Relaxed crystal structures

NaTl2Cl3 (I4/mmm), relaxed in r2SCAN+rVV10:
{"group": "I4/mmm", "cell": {"a": 4.337, "c": 18.406}, "sites": [["Na", "2a", 0, 0, 0], ["Tl", "4e", 0, 0, 0.3328], ["Cl", "2b", 0, 0, 0.5], ["Cl", "4e", 0, 0, 0.1445]]}

La2NCl3 (Ibam), relaxed in r2SCAN+rVV10:
{"group": "Ibam", "cell": {"a": 13.764, "b": 6.871, "c": 6.137}, "sites": [["La", "8j", 0.0944, 0.1782, 0], ["N", "4a", 0, 0, 0.25], ["Cl", "4b", 0.5, 0, 0.25], ["Cl", "8j", 0.1952, 0.8047, 0]]}

Y2NCl3 (Ibam), relaxed in r2SCAN+rVV10:
{"group": "Ibam", "cell": {"a": 12.875, "b": 6.62, "c": 6.004}, "sites": [["Y", "8j", 0.0912, 0.1724, 0], ["N", "4a", 0, 0, 0.25], ["Cl", "4b", 0.5, 0, 0.25], ["Cl", "8j", 0.2088, 0.8332, 0]]}

La2NCl3 (P42/mcm), relaxed in r2SCAN+rVV10:
{"group": "P4_2/mcm", "cell": {"a": 6.689, "c": 6.481}, "sites": [["La", "4i", 0.192, 0.192, 0], ["N", "2b", 0, 0, 0.25], ["Cl", "4e", 0, 0.5, 0.25], ["Cl", "2d", 0.5, 0.5, 0.25]]}

Ca2Cl3F (P42/mcm), relaxed in r2SCAN+rVV10:
{"group": "P4_2/mcm", "cell": {"a": 6.379, "c": 6.436}, "sites": [["Ca", "4i", 0.2259, 0.2259, 0], ["F", "2b", 0, 0, 0.25], ["Cl", "4e", 0, 0.5, 0.25], ["Cl", "2d", 0.5, 0.5, 0.25]]}

Ca2BrCl3 (Pn-3m), relaxed in r2SCAN+rVV10:
{"group": "Pn-3m", "origin": 2, "cell": {"a": 6.778}, "sites": [["Ca", "4b", 0, 0, 0], ["Br", "2a", 0.25, 0.25, 0.25], ["Cl", "6d", 0.25, 0.75, 0.75]]}

Ca2BrCl3 (P42nm), relaxed in r2SCAN+rVV10:
{"group": "P4_2nm", "cell": {"a": 6.778, "c": 6.896}, "sites": [["Ca", "4c", 0.2409, 0.2409, 0], ["Br", "2a", 0, 0, 0.2881], ["Cl", "2a", 0, 0, 0.7846], ["Cl", "4b", 0, 0.5, 0.2006]]}

La2PCl3 (Pn-3m), relaxed in r2SCAN+rVV10:
{"group": "Pn-3m", "origin": 2, "cell": {"a": 6.87}, "sites": [["La", "4b", 0, 0, 0], ["P", "2a", 0.25, 0.25, 0.25], ["Cl", "6d", 0.25, 0.75, 0.75]]}

Ca2BrCl3 (I212121), relaxed in r2SCAN+rVV10:
{"group": "I2_12_12_1", "cell": {"a": 6.783, "b": 6.773, "c": 13.694}, "sites": [["Ca", "4a", 0.2699, 0, 0.25], ["Ca", "4b", 0.25, 0.5052, 0], ["Br", "4c", 0, 0.25, 0.1429], ["Cl", "4c", 0, 0.25, 0.3959], ["Cl", "4c", 0, 0.25, 0.6402], ["Cl", "4c", 0, 0.25, 0.89]]}

Sr2BrCl3 (Pn-3m), relaxed in r2SCAN:
{"group": "Pn-3m", "origin": 2, "cell": {"a": 7.107}, "sites": [["Sr", "4b", 0, 0, 0], ["Br", "2a", 0.25, 0.25, 0.25], ["Cl", "6d", 0.25, 0.75, 0.75]]}

Ca2BrCl3 (C2), relaxed in r2SCAN+rVV10:
{"group": "C2", "cell": {"a": 16.58, "b": 6.819, "c": 6.778, "beta": 121.52}, "sites": [["Ca", "2a", 0, -0.0414, 0], ["Ca", "2b", 0, 0.5, 0.5], ["Ca", "4c", 0.2145, 0.0442, 0.7307], ["Br", "4c", 0.156, 0.7217, 0.3898], ["Cl", "4c", 0.079, 0.2302, 0.34], ["Cl", "4c", 0.0933, 0.8136, 0.803], ["Cl", "4c", 0.1562, 0.3264, 0.9109]]}
